Relaxed surfaces of Sb2Be5Te4 (C2221)

Miller indices refer to the conventional cell with roughly a = 5.7 Å, b = 33.2 Å, c = 5.6 Å. A slab's termination, or an adsorbate's site, needn't be the most stable one. Unless it was free, the lattice is the bulk crystal's, which may come from another functional.

A (150) slab (30 Be, 12 Sb and 24 Te atoms), relaxed in r2SCAN+rVV10:
66
Lattice="5.5868 0 0 0 21.8328 0 0 0 26.3775" pbc="T T F"
Sb 3.383 18.667 7.047
Te 2.844 0.737 7.21
Te 2.86 4.737 7.488
Be 1.826 20.456 7.585
Te 2.798 8.721 7.782
Be 1.742 2.701 7.907
Te 2.784 12.716 8.094
Be 1.706 6.663 8.252
Be 1.674 10.659 8.565
Sb 5.261 20.155 8.671
Be 1.551 14.591 8.832
Sb 2.331 16.883 8.938
Be 4.167 0.428 9.275
Te 5.552 2.495 9.422
Be 4.109 4.5 9.595
Te 5.487 6.52 9.779
Be 4.081 8.522 9.864
Te 5.474 10.511 10.122
Be 4.032 12.481 10.211
Te 5.422 14.453 10.469
Sb 0.282 18.155 10.514
Be 4.079 16.507 10.603
Sb 3.126 0.697 11.508
Be 1.353 2.373 11.456
Te 2.695 4.416 11.653
Be 1.314 6.406 11.759
Te 2.713 8.389 11.914
Be 1.287 10.365 12.138
Te 2.679 12.368 12.255
Be 1.301 14.381 12.468
Te 2.739 16.384 12.648
Be 1.318 18.42 12.708
Sb 5.167 2.021 13.076
Sb 2.374 20.539 13.301
Be 4.111 4.139 13.669
Te 5.532 6.175 13.729
Be 4.095 8.178 13.91
Te 5.472 10.192 14.122
Be 4.08 12.195 14.239
Te 5.507 14.17 14.463
Be 4.108 16.153 14.619
Te 5.488 18.143 14.724
Sb 0.332 0.03 14.869
Be 4.147 20.186 14.922
Be 1.286 6.052 15.774
Sb 3.076 4.405 15.863
Te 2.628 8.106 15.909
Be 1.239 10.078 16.166
Te 2.681 12.048 16.256
Be 1.287 14.037 16.513
Te 2.693 16.039 16.599
Be 1.315 18.06 16.783
Te 2.758 20.065 16.956
Be 1.374 0.299 17.103
Sb 5.125 5.677 17.439
Be 4.344 7.968 17.546
Sb 2.468 2.404 17.707
Be 4.467 11.9 17.812
Be 4.5 15.896 18.125
Te 5.577 9.843 18.283
Be 4.535 19.859 18.471
Te 0.005 13.838 18.596
Be 4.62 2.103 18.792
Te 0.067 17.822 18.889
Te 0.051 21.822 19.167
Sb 0.59 3.892 19.331

A (111) slab (30 Be, 12 Sb and 24 Te atoms), relaxed in r2SCAN+rVV10 with the first 22 atoms held:
66
Lattice="7.9699 0 0 -2.0268 16.695 0 0 0 25.3779" pbc="T T F"
Be 5.101 1.706 11.096
Be 1.116 1.812 11.109
Te 7.073 3.205 11.203
Te 3.13 3.188 11.347
Be 1.116 7.405 11.781
Be 5.101 7.388 11.779
Te -0.884 8.799 11.923
Te 3.117 8.793 11.973
Sb -0.916 14.363 12.063
Be 5.101 12.981 12.451
Be 1.116 13.087 12.464
Sb 0.6 0.262 12.898
Sb 5.687 0.255 12.959
Sb 3.149 14.231 13.156
Be 7.128 4.308 13.415
Be 3.143 4.421 13.429
Te 1.125 5.76 13.582
Te 5.161 5.758 13.597
Be -0.842 9.897 14.087
Be 3.143 10.01 14.1
Te 1.078 11.361 14.243
Te 5.208 11.357 14.282
Te 3.017 3.928 7.135
Te 6.996 3.712 7.172
Be 1.078 2.6 7.501
Be 4.932 2.577 7.535
Te 3.069 9.366 7.821
Sb 2.952 14.771 7.85
Te -0.905 9.39 7.863
Be 1.086 8.183 8.331
Be 5.065 8.199 8.327
Sb 4.528 0.66 8.908
Sb 1.675 0.783 8.962
Be 1.182 13.74 9.005
Be 4.765 13.913 9.095
Sb -0.97 14.79 9.25
Be 3.081 4.803 9.431
Be 7.053 4.829 9.367
Te 1.09 6.206 9.643
Te 5.067 6.217 9.629
Be 3.079 10.345 10.066
Be -0.918 10.45 10.077
Te 1.134 11.785 10.343
Te 4.993 11.818 10.284
Be 5.165 1.24 15.149
Be 1.154 1.328 15.076
Te 3.173 2.715 15.158
Te 7.144 2.708 15.345
Be 1.173 6.912 15.792
Be 5.159 6.918 15.788
Te -0.812 8.318 15.937
Te 3.168 8.34 15.893
Sb 3.158 13.923 16.012
Be 1.266 12.474 16.426
Be 5.161 12.656 16.373
Sb -0.696 13.789 16.369
Sb -0.101 16.32 16.709
Be 3.163 4.324 16.92
Be 7.167 4.393 17.002
Sb 2.712 16.446 17.074
Be -0.771 10.032 17.606
Be 3.222 10.003 17.598
Te 1.207 5.392 17.725
Te 5.137 5.381 17.707
Te 5.201 11.119 18.306
Te 1.246 11.009 18.393

A (061) slab (30 Be, 12 Sb and 24 Te atoms), relaxed in r2SCAN+rVV10:
66
Lattice="5.6839 0 0 2.842 23.5726 0 0 0 24.2565" pbc="T T F"
Te 1.432 0.714 7.038
Te 1.406 4.732 6.956
Te 1.466 8.735 7.007
Te 7.05 12.728 7.183
Sb 2.084 16.392 7.339
Sb 3.878 19.998 7.289
Be 5.982 2.727 7.602
Be 5.991 6.741 7.589
Be 6.009 10.684 7.669
Be 3.203 22.292 7.775
Be 6.136 14.767 8.035
Sb 7.526 18.778 8.826
Be 2.735 4.771 9.015
Sb 3.901 14.914 8.978
Be 2.722 0.825 9.107
Te 4.164 2.793 9.132
Te 4.143 6.77 9.082
Be 2.741 8.779 9.105
Be 5.49 20.463 9.134
Te 4.213 10.755 9.185
Be 2.782 12.743 9.176
Te 6.972 22.413 9.211
Te 1.325 0.842 11.136
Be 5.585 2.827 11.14
Te 1.352 4.798 11.057
Be 5.581 6.746 11.05
Te 1.276 8.75 11.135
Be 2.701 18.542 11.148
Te 4.221 20.447 11.223
Be 2.747 22.424 11.201
Be 5.576 10.8 11.254
Sb 1.744 12.44 11.41
Sb 3.733 16.328 11.384
Sb 7.428 14.844 12.846
Sb 3.733 10.956 12.873
Te 4.221 6.836 13.034
Be 5.576 16.483 13.003
Be 2.743 0.885 13.117
Te 4.167 2.869 13.121
Be 2.747 4.859 13.055
Be 2.701 8.742 13.109
Te 6.959 18.534 13.121
Be 5.581 20.537 13.207
Te 7.036 22.486 13.2
Te 1.288 4.87 15.045
Te 1.322 0.918 15.124
Be 5.564 2.886 15.15
Be 5.49 6.821 15.122
Be 2.782 14.541 15.08
Te 4.213 16.529 15.072
Be 2.741 18.505 15.152
Te 4.143 20.514 15.175
Be 2.735 22.513 15.241
Sb 3.901 12.37 15.278
Sb 1.842 8.506 15.43
Be 6.136 12.517 16.222
Be 3.203 4.992 16.481
Be 6.009 16.6 16.588
Be 3.14 0.984 16.654
Be 5.991 20.542 16.668
Sb 2.084 10.892 16.917
Sb 3.878 7.286 16.968
Te 7.05 14.556 17.074
Te 4.273 2.997 17.219
Te 7.149 18.548 17.25
Te 7.09 22.552 17.301

A (160) slab (60 Be, 24 Sb and 48 Te atoms), relaxed in r2SCAN+rVV10:
132
Lattice="5.5868 0 0 0 47.5612 0 0 0 26.4617" pbc="T T F"
Te 2.832 24.283 7.214
Te 2.768 28.277 7.194
Te 2.744 32.29 7.183
Te 2.811 20.27 7.253
Sb 3.345 16.365 7.377
Sb 2.281 36.527 7.379
Be 1.789 18.19 7.781
Be 1.715 22.287 7.788
Be 1.678 26.264 7.822
Be 1.646 30.279 7.811
Be 1.552 34.269 7.791
Te 2.757 10.481 8.905
Sb 5.223 17.972 8.884
Te 2.897 2.432 9.043
Te 2.799 6.449 8.953
Be 3.96 36.241 9.185
Sb 0.426 37.513 9.21
Te 2.933 45.967 9.184
Be 4.138 20.124 9.331
Te 5.524 22.197 9.311
Be 4.081 24.211 9.333
Be 4.051 28.239 9.282
Be 3.968 32.183 9.302
Sb 2.303 14.724 9.401
Te 5.459 26.238 9.357
Te 5.446 30.24 9.38
Te 5.369 34.162 9.38
Be 1.529 12.423 9.479
Sb 3.495 42.053 9.453
Be 1.735 4.425 9.613
Be 1.669 8.456 9.552
Be 1.811 0.425 9.664
Be 1.935 43.897 9.777
Sb 0.255 16.121 10.872
Sb 5.377 43.704 10.898
Be 4.087 6.433 11.039
Be 4.014 10.429 11.029
Te 5.508 4.43 11.143
Te 5.459 8.452 11.107
Te 5.393 12.424 11.117
Be 4.052 14.486 11.091
Te 0.031 0.378 11.185
Be 4.162 2.384 11.151
Be 1.323 22.243 11.35
Be 1.286 26.286 11.341
Te 2.686 28.272 11.339
Te 2.752 36.268 11.334
Be 1.38 38.376 11.253
Be 4.257 45.852 11.269
Te 2.666 24.294 11.392
Be 1.251 30.251 11.402
Te 2.641 32.252 11.352
Be 1.269 34.27 11.36
Sb 3.097 20.576 11.531
Sb 2.5 40.526 11.578
Be 1.289 16.573 13.037
Sb 5.135 22.023 12.991
Sb 0.433 41.972 12.997
Be 1.337 4.483 13.118
Te 2.702 6.493 13.088
Be 1.267 8.487 13.13
Te 2.65 10.498 13.068
Be 1.272 12.525 13.115
Te 2.711 14.537 13.138
Be 1.435 0.441 13.21
Te 2.743 2.503 13.209
Te 5.504 26.219 13.324
Be 4.066 28.231 13.346
Be 4.06 32.269 13.332
Be 4.131 36.273 13.343
Te 5.536 38.253 13.253
Be 4.229 40.315 13.252
Be 4.083 24.183 13.425
Te 5.444 30.258 13.393
Te 5.496 34.263 13.374
Sb 2.342 18.733 13.471
Sb 3.227 46.345 13.464
Sb 5.294 0.23 14.884
Sb 0.303 20.18 14.931
Te 5.546 4.488 15.128
Be 4.063 6.486 15.101
Te 5.435 8.504 15.109
Be 4.045 10.505 15.06
Te 5.479 12.484 15.123
Be 4.08 14.47 15.121
Te 5.459 16.463 15.07
Be 4.117 18.513 15.112
Be 4.173 2.38 15.209
Be 1.464 42.466 15.193
Te 2.6 28.332 15.345
Te 2.715 36.326 15.318
Be 1.368 38.372 15.311
Te 2.824 40.379 15.277
Be 1.258 26.27 15.371
Be 1.22 30.327 15.433
Te 2.665 32.304 15.355
Be 1.294 34.323 15.423
Sb 3.049 24.635 15.59
Sb 2.583 44.613 15.564
Be 4.728 44.42 16.685
Be 4.528 36.332 16.849
Be 4.604 40.331 16.797
Be 4.462 32.3 16.909
Be 4.322 28.333 16.982
Sb 0.702 46.265 17.009
Te 2.576 6.594 17.082
Te 2.652 10.516 17.082
Te 2.666 14.518 17.105
Be 1.287 16.546 17.129
Be 1.345 20.632 17.131
Sb 5.096 26.033 17.061
Be 1.175 8.573 17.16
Be 1.258 12.517 17.179
Te 2.73 18.559 17.151
Sb 3.219 3.243 17.251
Be 1.167 4.515 17.277
Te 0.14 42.351 17.278
Te 0.104 38.324 17.418
Te 0.005 34.308 17.508
Sb 2.429 22.784 17.578
Te 5.55 30.275 17.557
Be 4.471 14.492 18.639
Be 4.346 6.487 18.67
Be 4.439 10.477 18.651
Be 4.509 18.47 18.674
Be 4.583 22.566 18.681
Sb 5.074 4.23 19.083
Sb 0.552 24.391 19.085
Te 0.039 16.473 19.247
Te 0.018 20.487 19.208
Te 5.537 8.466 19.279
Te 5.561 12.479 19.267
